Relaxed structures from a DFT study of the etch step (*N)3Si(OH) + H2O(g) → (*N)2Si(OH)2 + *NH (H2O breaking the Si-N back bond) on β-Si3N4(10-10) with 4.5 NH2 and 4.5 NH per nm²

They can include metastable forms, forms that only their symmetry keeps from distorting, and reference structures, such as a clean host or a free molecule. Many lattices were held, and may come from another functional. Learned potentials proposed many of the starting structures, and made any amorphous part.

A slab (29 H, 53 N, 1 O and 36 Si atoms), relaxed in r2SCAN+rVV10 with the first 48 atoms held:
119
Lattice="11.5584 0 0 -1.5723 11.451 0 0 0 22.5" pbc="T T F"
H 10.957 0.417 6
H 8.768 2.325 6
H 6.58 4.234 6
H 4.391 6.142 6
H 2.203 8.051 6
H 0.014 9.96 6
H 4.838 0.961 7.159
H 2.649 2.869 7.159
H 0.461 4.778 7.159
H 9.831 6.686 7.159
H 7.642 8.595 7.159
H 5.454 10.504 7.159
Si 10.872 0.317 7.477
Si 8.683 2.225 7.477
Si 6.495 4.134 7.477
Si 4.306 6.042 7.477
Si 2.118 7.951 7.477
Si -0.071 9.859 7.477
N 5.232 0.477 7.955
N 9.247 0.663 7.975
N 3.044 2.386 7.955
N 7.058 2.571 7.975
N 0.855 4.294 7.955
N 4.87 4.48 7.975
N 10.225 6.203 7.955
N 2.681 6.388 7.975
N 8.037 8.111 7.955
N 0.493 8.297 7.975
N 5.848 10.02 7.955
N 9.863 10.205 7.975
N 0.355 1.511 8.179
N 9.725 3.42 8.179
N 7.536 5.328 8.179
N 5.348 7.237 8.179
N 3.159 9.145 8.179
N 0.971 11.054 8.179
Si 1.998 1.187 8.629
Si -0.191 3.095 8.629
Si 9.18 5.003 8.629
Si 6.991 6.912 8.629
Si 4.803 8.82 8.629
Si 2.614 10.729 8.629
Si 6.138 1.516 8.997
Si 3.95 3.425 8.997
Si 1.761 5.333 8.997
Si -0.427 7.242 8.997
Si 8.943 9.15 8.997
Si 6.754 11.059 8.997
N 7.25 0.6 9.945
N 5.061 2.508 9.945
N 2.872 4.415 9.945
N 0.684 6.323 9.943
N 10.056 8.233 9.944
N 7.869 10.143 9.946
N 2.122 1.269 10.357
N -0.067 3.173 10.358
N 9.304 5.085 10.358
N 7.115 6.992 10.36
N 4.935 8.905 10.356
N 2.746 10.817 10.355
Si 3.24 0.348 11.305
Si 1.045 2.247 11.311
Si 10.414 4.155 11.308
Si 8.23 6.068 11.311
Si 6.046 7.981 11.311
Si 3.862 9.894 11.301
Si 7.37 0.724 11.672
Si 5.181 2.632 11.671
Si 2.991 4.532 11.672
Si 0.798 6.433 11.666
Si 10.169 8.36 11.671
Si 7.996 10.268 11.675
N 9.001 0.389 12.149
N 6.812 2.298 12.145
N 4.624 4.208 12.147
N 2.431 6.107 12.146
N 0.246 8.006 12.144
N 9.632 9.936 12.149
N 4.141 1.419 12.3
N 1.948 3.323 12.307
N -0.241 5.226 12.31
N 9.135 7.141 12.309
N 2.953 8.841 12.338
N 6.953 9.051 12.309
N 0.77 10.744 12.345
N 4.761 10.957 12.311
N 0.149 1.209 12.368
N 9.518 3.116 12.363
N 7.332 5.029 12.369
N 5.142 6.942 12.371
Si 10.082 1.545 12.85
Si 7.893 3.453 12.846
Si 5.704 5.365 12.847
Si 3.509 7.271 12.829
Si 1.321 9.18 12.778
Si -0.849 11.106 12.877
H 2.299 2.878 13.147
H 0.163 4.748 13.107
H 9.531 6.674 13.116
H 7.345 8.585 13.12
H 5.17 10.481 13.108
H 4.473 0.996 13.158
O 1.196 8.978 14.427
N 3.423 7.041 14.544
N 10.049 1.303 14.556
N 7.84 3.2 14.555
N 5.648 5.121 14.558
N -0.815 11.032 14.589
H 6.932 3.445 14.942
H 4.739 5.368 14.942
H 2.495 7.175 14.928
H 1.777 9.565 14.922
H 9.15 1.544 14.964
H -0.387 10.196 14.966
H 9.843 11.209 15.02
H 10.783 1.782 15.065
H 8.552 3.707 15.071
H 6.356 5.636 15.071
H 4.074 7.601 15.084

A slab (29 H, 53 N, 1 O and 36 Si atoms), relaxed in r2SCAN+rVV10 with the first 48 atoms held:
119
Lattice="11.5584 0 0 -1.5723 11.451 0 0 0 22.5" pbc="T T F"
H 10.957 0.417 6
H 8.768 2.325 6
H 6.58 4.234 6
H 4.391 6.142 6
H 2.203 8.051 6
H 0.014 9.96 6
H 4.838 0.961 7.159
H 2.649 2.869 7.159
H 0.461 4.778 7.159
H 9.831 6.686 7.159
H 7.642 8.595 7.159
H 5.454 10.504 7.159
Si 10.872 0.317 7.477
Si 8.683 2.225 7.477
Si 6.495 4.134 7.477
Si 4.306 6.042 7.477
Si 2.118 7.951 7.477
Si -0.071 9.859 7.477
N 5.232 0.477 7.955
N 9.247 0.663 7.975
N 3.044 2.386 7.955
N 7.058 2.571 7.975
N 0.855 4.294 7.955
N 4.87 4.48 7.975
N 10.225 6.203 7.955
N 2.681 6.388 7.975
N 8.037 8.111 7.955
N 0.493 8.297 7.975
N 5.848 10.02 7.955
N 9.863 10.205 7.975
N 0.355 1.511 8.179
N 9.725 3.42 8.179
N 7.536 5.328 8.179
N 5.348 7.237 8.179
N 3.159 9.145 8.179
N 0.971 11.054 8.179
Si 1.998 1.187 8.629
Si -0.191 3.095 8.629
Si 9.18 5.003 8.629
Si 6.991 6.912 8.629
Si 4.803 8.82 8.629
Si 2.614 10.729 8.629
Si 6.138 1.516 8.997
Si 3.95 3.425 8.997
Si 1.761 5.333 8.997
Si -0.427 7.242 8.997
Si 8.943 9.15 8.997
Si 6.754 11.059 8.997
N 7.251 0.599 9.945
N 5.062 2.508 9.945
N 2.873 4.417 9.944
N 0.684 6.323 9.941
N 10.054 8.234 9.945
N 7.869 10.143 9.946
N 2.127 1.275 10.356
N -0.067 3.174 10.36
N 9.301 5.08 10.361
N 7.113 6.988 10.361
N 4.932 8.903 10.356
N 2.748 10.818 10.353
Si 3.247 0.353 11.3
Si 1.053 2.255 11.309
Si 10.418 4.158 11.313
Si 8.228 6.065 11.313
Si 6.04 7.976 11.312
Si 3.857 9.888 11.304
Si 7.37 0.723 11.671
Si 5.183 2.634 11.672
Si 2.993 4.541 11.67
Si 0.804 6.447 11.666
Si 10.175 8.351 11.672
Si 7.983 10.263 11.674
N 9.003 0.389 12.144
N 6.816 2.299 12.145
N 4.626 4.208 12.145
N 2.435 6.112 12.146
N 0.254 8.022 12.134
N 9.616 9.925 12.159
N 4.139 1.423 12.309
N 1.953 3.327 12.311
N -0.234 5.233 12.308
N 9.137 7.137 12.309
N 2.951 8.839 12.34
N 6.947 9.047 12.307
N 0.769 10.755 12.335
N 4.755 10.962 12.301
N 0.161 1.209 12.371
N 9.528 3.117 12.379
N 7.335 5.027 12.38
N 5.142 6.938 12.375
Si 10.087 1.539 12.849
Si 3.51 7.277 12.841
Si 1.334 9.193 12.817
Si -0.851 11.086 12.826
Si 7.896 3.451 12.853
Si 5.704 5.363 12.852
H 4.511 0.965 13.133
H 2.353 2.858 13.115
H 0.165 4.765 13.114
H 9.529 6.672 13.12
H 7.317 8.596 13.135
H 5.079 10.541 13.163
O 1.284 9.061 14.454
N -0.825 10.813 14.549
N 10.05 1.255 14.554
N 7.842 3.186 14.56
N 5.634 5.118 14.562
N 3.423 7.077 14.558
H 0.441 9.458 14.771
H 6.931 3.42 14.949
H 4.724 5.376 14.941
H 2.516 7.348 14.93
H 1.369 0.002 15.037
H 9.143 1.483 14.953
H 9.81 10.922 14.96
H 10.76 1.758 15.077
H 8.548 3.695 15.082
H 6.341 5.629 15.08
H 4.113 7.634 15.053

A slab (31 H, 53 N, 2 O and 36 Si atoms), relaxed in r2SCAN+rVV10 with the first 48 atoms held:
122
Lattice="11.5584 0 0 -1.5723 11.451 0 0 0 22.5" pbc="T T F"
H 10.957 0.417 6
H 8.768 2.325 6
H 6.58 4.234 6
H 4.391 6.142 6
H 2.203 8.051 6
H 0.014 9.96 6
H 4.838 0.961 7.159
H 2.649 2.869 7.159
H 0.461 4.778 7.159
H 9.831 6.686 7.159
H 7.642 8.595 7.159
H 5.454 10.504 7.159
Si 10.872 0.317 7.477
Si 8.683 2.225 7.477
Si 6.495 4.134 7.477
Si 4.306 6.042 7.477
Si 2.118 7.951 7.477
Si -0.071 9.859 7.477
N 5.232 0.477 7.955
N 9.247 0.663 7.975
N 3.044 2.386 7.955
N 7.058 2.571 7.975
N 0.855 4.294 7.955
N 4.87 4.48 7.975
N 10.225 6.203 7.955
N 2.681 6.388 7.975
N 8.037 8.111 7.955
N 0.493 8.297 7.975
N 5.848 10.02 7.955
N 9.863 10.205 7.975
N 0.355 1.511 8.179
N 9.725 3.42 8.179
N 7.536 5.328 8.179
N 5.348 7.237 8.179
N 3.159 9.145 8.179
N 0.971 11.054 8.179
Si 1.998 1.187 8.629
Si -0.191 3.095 8.629
Si 9.18 5.003 8.629
Si 6.991 6.912 8.629
Si 4.803 8.82 8.629
Si 2.614 10.729 8.629
Si 6.138 1.516 8.997
Si 3.95 3.425 8.997
Si 1.761 5.333 8.997
Si -0.427 7.242 8.997
Si 8.943 9.15 8.997
Si 6.754 11.059 8.997
N 7.253 0.596 9.949
N 5.062 2.502 9.947
N 2.876 4.421 9.944
N 0.691 6.329 9.947
N 10.057 8.235 9.948
N 7.87 10.137 9.949
N 2.73 10.817 10.345
N 2.123 1.29 10.351
N -0.068 3.187 10.358
N 9.297 5.088 10.36
N 7.113 7.004 10.358
N 4.92 8.912 10.354
Si 3.248 0.368 11.288
Si 1.055 2.274 11.305
Si 10.421 4.176 11.313
Si 8.227 6.081 11.313
Si 6.042 7.992 11.31
Si 3.858 9.907 11.3
Si 7.372 0.727 11.679
Si 5.188 2.623 11.673
Si 2.997 4.553 11.667
Si 0.821 6.453 11.676
Si 10.176 8.356 11.675
Si 7.987 10.271 11.676
N 9.015 0.402 12.142
N 4.628 4.199 12.136
N 0.258 8.028 12.147
N 6.823 2.307 12.161
N 2.461 6.129 12.161
N 9.626 9.937 12.162
N 4.131 1.431 12.304
N 1.952 3.344 12.314
N -0.216 5.237 12.305
N 9.152 7.138 12.292
N 2.944 8.869 12.347
N 6.954 9.06 12.278
N 0.761 10.775 12.316
N 4.753 10.977 12.284
N 0.162 1.232 12.37
N 9.529 3.135 12.38
N 7.324 5.049 12.384
N 5.145 6.952 12.374
Si 10.087 1.556 12.843
Si 5.683 5.375 12.823
Si 1.325 9.217 12.784
Si -0.852 11.11 12.811
Si 7.899 3.474 12.858
Si 3.523 7.325 12.872
H 2.371 2.851 13.094
H 0.16 4.773 13.123
H 4.343 1.066 13.229
H 9.394 6.774 13.204
H 6.88 8.943 13.278
H 4.508 10.986 13.269
O 1.273 9.174 14.446
N 5.508 5.097 14.524
N -0.796 10.867 14.548
N 10.046 1.27 14.551
N 7.866 3.243 14.575
N 3.474 7.386 14.59
H 0.415 9.598 14.729
H 4.678 4.621 14.842
H 9.128 1.472 14.942
H 2.47 10.49 14.872
H 1.374 0.106 15
H 6.993 3.585 14.97
H 2.654 7.842 14.975
H 9.839 10.96 14.965
O 3.005 11.309 14.954
H 10.73 1.801 15.079
H 8.626 3.717 15.053
H 3.688 6.545 15.101
H 5.811 5.795 15.19
H 3.582 11.159 15.709

A slab (31 H, 53 N, 2 O and 36 Si atoms), relaxed in r2SCAN+rVV10 with the first 48 atoms held:
122
Lattice="11.5584 0 0 -1.5723 11.451 0 0 0 22.5" pbc="T T F"
H 10.957 0.417 6
H 8.768 2.325 6
H 6.58 4.234 6
H 4.391 6.142 6
H 2.203 8.051 6
H 0.014 9.96 6
H 4.838 0.961 7.159
H 2.649 2.869 7.159
H 0.461 4.778 7.159
H 9.831 6.686 7.159
H 7.642 8.595 7.159
H 5.454 10.504 7.159
Si 10.872 0.317 7.477
Si 8.683 2.225 7.477
Si 6.495 4.134 7.477
Si 4.306 6.042 7.477
Si 2.118 7.951 7.477
Si -0.071 9.859 7.477
N 5.232 0.477 7.955
N 9.247 0.663 7.975
N 3.044 2.386 7.955
N 7.058 2.571 7.975
N 0.855 4.294 7.955
N 4.87 4.48 7.975
N 10.225 6.203 7.955
N 2.681 6.388 7.975
N 8.037 8.111 7.955
N 0.493 8.297 7.975
N 5.848 10.02 7.955
N 9.863 10.205 7.975
N 0.355 1.511 8.179
N 9.725 3.42 8.179
N 7.536 5.328 8.179
N 5.348 7.237 8.179
N 3.159 9.145 8.179
N 0.971 11.054 8.179
Si 1.998 1.187 8.629
Si -0.191 3.095 8.629
Si 9.18 5.003 8.629
Si 6.991 6.912 8.629
Si 4.803 8.82 8.629
Si 2.614 10.729 8.629
Si 6.138 1.516 8.997
Si 3.95 3.425 8.997
Si 1.761 5.333 8.997
Si -0.427 7.242 8.997
Si 8.943 9.15 8.997
Si 6.754 11.059 8.997
N 7.247 0.588 9.948
N 5.063 2.5 9.948
N 2.881 4.421 9.938
N 0.693 6.327 9.939
N 10.06 8.239 9.939
N 7.859 10.133 9.945
N 2.12 1.288 10.35
N -0.057 3.204 10.355
N 9.31 5.105 10.358
N 7.113 7.005 10.364
N 4.901 8.895 10.371
N 2.708 10.786 10.358
Si 3.213 0.348 11.309
Si 1.064 2.288 11.305
Si 10.46 4.218 11.315
Si 8.278 6.125 11.32
Si 6.06 7.994 11.325
Si 3.887 9.951 11.277
Si 7.397 0.758 11.671
Si 5.191 2.627 11.673
Si 3.012 4.568 11.651
Si 0.841 6.552 11.661
Si 10.273 8.419 11.66
Si 8.003 10.287 11.67
N 9.032 0.43 12.122
N 4.649 4.218 12.13
N 2.496 6.172 12.105
N 0.386 8.162 12.061
N 9.631 9.973 12.141
N 6.841 2.334 12.152
N 4.146 1.419 12.285
N 1.972 3.368 12.291
N -0.18 5.306 12.275
N 9.212 7.2 12.271
N 6.95 9.087 12.281
N 0.718 10.784 12.323
N 4.767 11.005 12.29
N 0.171 1.267 12.383
N 9.565 3.176 12.392
N 7.378 5.085 12.407
N 5.192 6.952 12.425
N 3.064 8.917 12.561
Si 10.104 1.584 12.844
Si 5.733 5.361 12.833
Si -0.862 11.135 12.83
Si 7.932 3.495 12.854
Si 3.564 7.234 12.906
H 4.218 1.11 13.25
H 2.245 2.973 13.181
H -0.008 5.007 13.225
H 9.343 6.933 13.238
Si 1.326 9.364 13.167
H 4.4 11.161 13.221
H 6.926 8.946 13.281
H 3.502 9.358 13.384
O 2.216 10.514 14.286
N 10.057 1.27 14.545
N 5.565 5.041 14.525
O 0.854 8.461 14.526
N -0.794 10.847 14.545
N 7.89 3.212 14.563
N 3.482 7.285 14.617
H 9.148 1.481 14.947
H 4.714 4.63 14.876
H 6.993 3.458 14.966
H 2.563 7.41 15.031
H 0.27 9.043 15.039
H 9.889 11.039 15.021
H -0.035 11.35 14.995
H 10.763 1.768 15.078
H 8.616 3.701 15.077
H 4.064 6.652 15.139
H 2.424 10.065 15.113
H 6.058 5.57 15.229

A slab (31 H, 53 N, 2 O and 36 Si atoms), relaxed in r2SCAN+rVV10 with the first 48 atoms held:
122
Lattice="11.5584 0 0 -1.5723 11.451 0 0 0 22.5" pbc="T T F"
H 10.957 0.417 6
H 8.768 2.325 6
H 6.58 4.234 6
H 4.391 6.142 6
H 2.203 8.051 6
H 0.014 9.96 6
H 4.838 0.961 7.159
H 2.649 2.869 7.159
H 0.461 4.778 7.159
H 9.831 6.686 7.159
H 7.642 8.595 7.159
H 5.454 10.504 7.159
Si 10.872 0.317 7.477
Si 8.683 2.225 7.477
Si 6.495 4.134 7.477
Si 4.306 6.042 7.477
Si 2.118 7.951 7.477
Si -0.071 9.859 7.477
N 5.232 0.477 7.955
N 9.247 0.663 7.975
N 3.044 2.386 7.955
N 7.058 2.571 7.975
N 0.855 4.294 7.955
N 4.87 4.48 7.975
N 10.225 6.203 7.955
N 2.681 6.388 7.975
N 8.037 8.111 7.955
N 0.493 8.297 7.975
N 5.848 10.02 7.955
N 9.863 10.205 7.975
N 0.355 1.511 8.179
N 9.725 3.42 8.179
N 7.536 5.328 8.179
N 5.348 7.237 8.179
N 3.159 9.145 8.179
N 0.971 11.054 8.179
Si 1.998 1.187 8.629
Si -0.191 3.095 8.629
Si 9.18 5.003 8.629
Si 6.991 6.912 8.629
Si 4.803 8.82 8.629
Si 2.614 10.729 8.629
Si 6.138 1.516 8.997
Si 3.95 3.425 8.997
Si 1.761 5.333 8.997
Si -0.427 7.242 8.997
Si 8.943 9.15 8.997
Si 6.754 11.059 8.997
N 7.252 0.599 9.943
N 5.065 2.512 9.943
N 2.872 4.413 9.946
N 0.682 6.319 9.944
N 10.054 8.234 9.947
N 7.869 10.143 9.948
N 2.132 1.288 10.355
N -0.081 3.167 10.354
N 9.295 5.077 10.36
N 7.111 6.987 10.361
N 4.934 8.904 10.356
N 2.754 10.828 10.355
Si 3.238 0.354 11.297
Si 1.044 2.255 11.306
Si 10.411 4.152 11.31
Si 8.225 6.063 11.314
Si 6.039 7.972 11.313
Si 3.854 9.882 11.3
Si 7.376 0.724 11.666
Si 5.178 2.635 11.67
Si 2.985 4.535 11.673
Si 0.8 6.442 11.671
Si 10.174 8.351 11.676
Si 7.983 10.261 11.678
N 9.001 0.387 12.147
N 6.811 2.295 12.14
N 4.62 4.202 12.143
N 0.251 8.016 12.138
N 2.431 6.106 12.158
N 9.613 9.922 12.173
N 4.178 1.382 12.344
N 1.955 3.318 12.283
N -0.25 5.234 12.301
N 9.127 7.14 12.309
N 2.945 8.835 12.328
N 6.938 9.049 12.311
N 0.757 10.749 12.311
N 4.751 10.963 12.307
N 0.152 1.207 12.358
N 9.521 3.114 12.377
N 7.33 5.024 12.379
N 5.137 6.933 12.372
H 4.812 0.75 12.848
Si 3.506 7.277 12.842
Si 1.329 9.196 12.817
Si -0.853 11.091 12.835
Si 10.086 1.539 12.853
Si 7.891 3.447 12.851
Si 5.697 5.358 12.851
H 9.51 6.68 13.126
H 7.325 8.588 13.126
H 5.133 10.503 13.127
H 0.066 4.824 13.171
H 2.048 3.065 13.264
H 3.295 1.694 13.936
O 1.283 9.078 14.449
N 10.069 1.265 14.554
N 7.833 3.18 14.557
N 5.616 5.114 14.562
N 3.422 7.093 14.56
N -0.774 10.854 14.555
O 2.757 1.858 14.753
H 0.474 9.552 14.769
H 6.923 3.407 14.949
H 4.71 5.403 14.931
H 2.514 7.364 14.93
H 1.4 0.112 14.978
H 9.181 1.504 14.985
H 4.106 7.664 15.048
H 9.873 10.912 14.999
H 10.821 1.71 15.068
H 8.54 3.683 15.083
H 6.331 5.615 15.08
H 3.368 2.28 15.365

A slab (31 H, 53 N, 2 O and 36 Si atoms), relaxed in r2SCAN+rVV10 with the first 48 atoms held:
122
Lattice="11.5584 0 0 -1.5723 11.451 0 0 0 22.5" pbc="T T F"
H 10.957 0.417 6
H 8.768 2.325 6
H 6.58 4.234 6
H 4.391 6.142 6
H 2.203 8.051 6
H 0.014 9.96 6
H 4.838 0.961 7.159
H 2.649 2.869 7.159
H 0.461 4.778 7.159
H 9.831 6.686 7.159
H 7.642 8.595 7.159
H 5.454 10.504 7.159
Si 10.872 0.317 7.477
Si 8.683 2.225 7.477
Si 6.495 4.134 7.477
Si 4.306 6.042 7.477
Si 2.118 7.951 7.477
Si -0.071 9.859 7.477
N 5.232 0.477 7.955
N 9.247 0.663 7.975
N 3.044 2.386 7.955
N 7.058 2.571 7.975
N 0.855 4.294 7.955
N 4.87 4.48 7.975
N 10.225 6.203 7.955
N 2.681 6.388 7.975
N 8.037 8.111 7.955
N 0.493 8.297 7.975
N 5.848 10.02 7.955
N 9.863 10.205 7.975
N 0.355 1.511 8.179
N 9.725 3.42 8.179
N 7.536 5.328 8.179
N 5.348 7.237 8.179
N 3.159 9.145 8.179
N 0.971 11.054 8.179
Si 1.998 1.187 8.629
Si -0.191 3.095 8.629
Si 9.18 5.003 8.629
Si 6.991 6.912 8.629
Si 4.803 8.82 8.629
Si 2.614 10.729 8.629
Si 6.138 1.516 8.997
Si 3.95 3.425 8.997
Si 1.761 5.333 8.997
Si -0.427 7.242 8.997
Si 8.943 9.15 8.997
Si 6.754 11.059 8.997
N 7.251 0.599 9.945
N 5.063 2.509 9.946
N 2.875 4.416 9.942
N 0.688 6.325 9.932
N 10.053 8.231 9.944
N 7.869 10.141 9.95
N 2.128 1.277 10.356
N -0.063 3.185 10.363
N 9.306 5.095 10.363
N 7.099 6.983 10.358
N 4.922 8.899 10.358
N 2.743 10.815 10.355
Si 3.25 0.356 11.303
Si 1.056 2.26 11.306
Si 10.417 4.172 11.318
Si 8.227 6.075 11.317
Si 6.037 7.977 11.314
Si 3.856 9.89 11.31
Si 7.375 0.73 11.671
Si 5.19 2.643 11.672
Si 3.007 4.549 11.663
Si 0.812 6.454 11.65
Si 10.177 8.355 11.668
Si 7.988 10.267 11.677
N 9.009 0.395 12.143
N 6.822 2.308 12.146
N 4.635 4.22 12.142
N 2.443 6.12 12.127
N 0.265 8.027 12.107
N 9.626 9.931 12.17
N 4.137 1.437 12.306
N 1.958 3.338 12.311
N -0.19 5.216 12.332
N 9.149 7.141 12.282
N 6.943 9.058 12.296
N 0.776 10.764 12.35
N 4.75 10.976 12.297
N 0.164 1.22 12.37
N 9.528 3.124 12.372
N 7.338 5.041 12.387
N 5.143 6.954 12.397
N 2.956 8.852 12.37
Si 3.505 7.278 12.85
Si 1.328 9.193 12.824
Si -0.847 11.1 12.832
Si 10.088 1.549 12.851
Si 7.901 3.463 12.86
H 0.409 4.607 12.895
Si 5.708 5.375 12.867
H 4.494 0.991 13.144
H 2.371 2.86 13.104
H 7.174 8.712 13.217
H 5.018 10.598 13.197
H 9.246 6.933 13.272
H -0.682 6.055 14.026
O 1.192 9.029 14.456
N 10.051 1.26 14.552
N 7.855 3.195 14.564
N 5.644 5.122 14.572
N 3.374 7.026 14.553
N -0.808 10.852 14.561
H 0.405 9.561 14.749
H -0.306 7.3 14.831
H 9.141 1.487 14.946
O -0.898 6.534 14.852
H 2.424 7.102 14.902
H 1.342 0.088 15.039
H 6.941 3.402 14.959
H 4.746 5.405 14.962
H 9.823 10.911 14.976
H 10.749 1.776 15.078
H 8.55 3.723 15.082
H 6.378 5.593 15.091
H 3.938 7.658 15.113

A slab (31 H, 53 N, 2 O and 36 Si atoms), relaxed in r2SCAN+rVV10 with the first 48 atoms held:
122
Lattice="11.5584 0 0 -1.5723 11.451 0 0 0 22.5" pbc="T T F"
H 10.957 0.417 6
H 8.768 2.325 6
H 6.58 4.234 6
H 4.391 6.142 6
H 2.203 8.051 6
H 0.014 9.96 6
H 4.838 0.961 7.159
H 2.649 2.869 7.159
H 0.461 4.778 7.159
H 9.831 6.686 7.159
H 7.642 8.595 7.159
H 5.454 10.504 7.159
Si 10.872 0.317 7.477
Si 8.683 2.225 7.477
Si 6.495 4.134 7.477
Si 4.306 6.042 7.477
Si 2.118 7.951 7.477
Si -0.071 9.859 7.477
N 5.232 0.477 7.955
N 9.247 0.663 7.975
N 3.044 2.386 7.955
N 7.058 2.571 7.975
N 0.855 4.294 7.955
N 4.87 4.48 7.975
N 10.225 6.203 7.955
N 2.681 6.388 7.975
N 8.037 8.111 7.955
N 0.493 8.297 7.975
N 5.848 10.02 7.955
N 9.863 10.205 7.975
N 0.355 1.511 8.179
N 9.725 3.42 8.179
N 7.536 5.328 8.179
N 5.348 7.237 8.179
N 3.159 9.145 8.179
N 0.971 11.054 8.179
Si 1.998 1.187 8.629
Si -0.191 3.095 8.629
Si 9.18 5.003 8.629
Si 6.991 6.912 8.629
Si 4.803 8.82 8.629
Si 2.614 10.729 8.629
Si 6.138 1.516 8.997
Si 3.95 3.425 8.997
Si 1.761 5.333 8.997
Si -0.427 7.242 8.997
Si 8.943 9.15 8.997
Si 6.754 11.059 8.997
N 7.251 0.599 9.944
N 5.061 2.505 9.948
N 2.874 4.417 9.946
N 0.685 6.325 9.943
N 10.057 8.236 9.946
N 7.869 10.143 9.947
N 2.122 1.277 10.35
N 2.749 10.821 10.349
N -0.067 3.177 10.36
N 9.302 5.082 10.361
N 7.113 6.989 10.361
N 4.933 8.904 10.356
Si 3.252 0.363 11.294
Si 1.055 2.258 11.306
Si 10.418 4.16 11.314
Si 8.229 6.068 11.313
Si 6.042 7.981 11.313
Si 3.864 9.898 11.301
Si 7.374 0.729 11.67
Si 5.182 2.628 11.678
Si 2.996 4.539 11.673
Si 0.804 6.445 11.667
Si 10.173 8.354 11.673
Si 7.982 10.265 11.675
N 9.009 0.394 12.141
N 6.821 2.305 12.143
N 2.437 6.115 12.146
N 0.254 8.02 12.144
N 4.629 4.209 12.15
N 9.617 9.927 12.161
N 4.133 1.429 12.295
N 1.944 3.337 12.312
N -0.236 5.236 12.312
N 9.142 7.136 12.312
N 2.955 8.847 12.339
N 6.957 9.043 12.308
N 0.765 10.757 12.314
N 4.77 10.963 12.286
N 0.163 1.213 12.367
N 9.531 3.12 12.381
N 7.338 5.032 12.382
N 5.142 6.942 12.375
Si 10.09 1.542 12.849
Si 3.511 7.28 12.836
Si 1.336 9.202 12.789
Si -0.849 11.092 12.82
Si 7.898 3.454 12.853
Si 5.705 5.366 12.853
H 2.317 2.88 13.137
H 0.184 4.75 13.097
H 9.553 6.654 13.103
H 7.346 8.578 13.12
H 4.99 10.621 13.212
H 4.258 1.118 13.256
O 1.288 9.124 14.446
N -0.799 10.825 14.545
N 10.059 1.258 14.554
N 7.843 3.191 14.563
N 5.639 5.127 14.565
N 3.415 7.08 14.554
H 0.409 9.499 14.728
H 6.933 3.438 14.946
H 4.727 5.377 14.943
H 2.5 7.314 14.927
H 1.411 0.017 15.014
H 9.155 1.492 14.957
H 2.105 10.727 14.961
H 9.843 10.931 14.97
O 3.824 0.23 15.122
H 10.775 1.757 15.073
H 8.55 3.703 15.08
H 6.341 5.651 15.078
H 4.09 7.644 15.06
H 4.503 0.277 15.801

A slab (31 H, 53 N, 2 O and 36 Si atoms), relaxed in r2SCAN+rVV10 with the first 48 atoms held:
122
Lattice="11.5584 0 0 -1.5723 11.451 0 0 0 22.5" pbc="T T F"
H 10.957 0.417 6
H 8.768 2.325 6
H 6.58 4.234 6
H 4.391 6.142 6
H 2.203 8.051 6
H 0.014 9.96 6
H 4.838 0.961 7.159
H 2.649 2.869 7.159
H 0.461 4.778 7.159
H 9.831 6.686 7.159
H 7.642 8.595 7.159
H 5.454 10.504 7.159
Si 10.872 0.317 7.477
Si 8.683 2.225 7.477
Si 6.495 4.134 7.477
Si 4.306 6.042 7.477
Si 2.118 7.951 7.477
Si -0.071 9.859 7.477
N 5.232 0.477 7.955
N 9.247 0.663 7.975
N 3.044 2.386 7.955
N 7.058 2.571 7.975
N 0.855 4.294 7.955
N 4.87 4.48 7.975
N 10.225 6.203 7.955
N 2.681 6.388 7.975
N 8.037 8.111 7.955
N 0.493 8.297 7.975
N 5.848 10.02 7.955
N 9.863 10.205 7.975
N 0.355 1.511 8.179
N 9.725 3.42 8.179
N 7.536 5.328 8.179
N 5.348 7.237 8.179
N 3.159 9.145 8.179
N 0.971 11.054 8.179
Si 1.998 1.187 8.629
Si -0.191 3.095 8.629
Si 9.18 5.003 8.629
Si 6.991 6.912 8.629
Si 4.803 8.82 8.629
Si 2.614 10.729 8.629
Si 6.138 1.516 8.997
Si 3.95 3.425 8.997
Si 1.761 5.333 8.997
Si -0.427 7.242 8.997
Si 8.943 9.15 8.997
Si 6.754 11.059 8.997
N 7.249 0.595 9.949
N 5.062 2.506 9.944
N 2.875 4.421 9.943
N 0.69 6.327 9.947
N 10.055 8.234 9.947
N 7.868 10.138 9.947
N 2.738 10.818 10.346
N 2.128 1.288 10.354
N -0.068 3.18 10.36
N 9.298 5.082 10.361
N 7.114 6.994 10.358
N 4.928 8.905 10.354
Si 3.246 0.359 11.289
Si 1.051 2.264 11.308
Si 10.418 4.166 11.314
Si 8.227 6.073 11.314
Si 6.044 7.985 11.309
Si 3.862 9.901 11.3
Si 7.367 0.717 11.68
Si 5.187 2.624 11.668
Si 2.991 4.545 11.667
Si 0.815 6.449 11.675
Si 10.172 8.351 11.676
Si 7.984 10.267 11.674
N 9.009 0.395 12.137
N 4.621 4.194 12.133
N 0.252 8.022 12.147
N 6.818 2.301 12.157
N 2.453 6.118 12.165
N 9.62 9.929 12.16
N 4.129 1.426 12.316
N 1.955 3.33 12.317
N -0.219 5.229 12.307
N 9.147 7.131 12.304
N 2.937 8.85 12.321
N 6.955 9.051 12.283
N 0.76 10.764 12.316
N 4.742 10.974 12.29
N 0.159 1.22 12.369
N 9.528 3.125 12.381
N 7.324 5.038 12.38
N 5.147 6.938 12.369
Si 10.083 1.544 12.847
Si 5.684 5.36 12.822
Si 3.524 7.315 12.848
Si 1.327 9.208 12.794
Si -0.856 11.097 12.817
Si 7.897 3.462 12.858
H 4.522 0.95 13.121
H 2.415 2.81 13.058
H 0.176 4.755 13.111
H 9.494 6.694 13.149
H 7.09 8.779 13.247
H 4.719 10.779 13.293
O 1.295 9.141 14.445
N 10.043 1.238 14.546
N 5.507 5.077 14.515
N -0.809 10.833 14.546
N 7.874 3.217 14.566
N 3.509 7.39 14.575
H 0.445 9.554 14.747
H 9.12 1.385 14.946
H 4.714 4.564 14.865
H 1.338 0.073 15.023
H 6.994 3.487 14.992
H 2.628 7.684 14.987
H 4.175 9.266 15.014
H 9.82 10.899 14.955
H 10.711 1.768 15.095
H 8.628 3.677 15.063
H 3.895 6.594 15.061
H 3.053 10.239 15.062
O 4.019 10.223 15.135
H 5.944 5.652 15.221
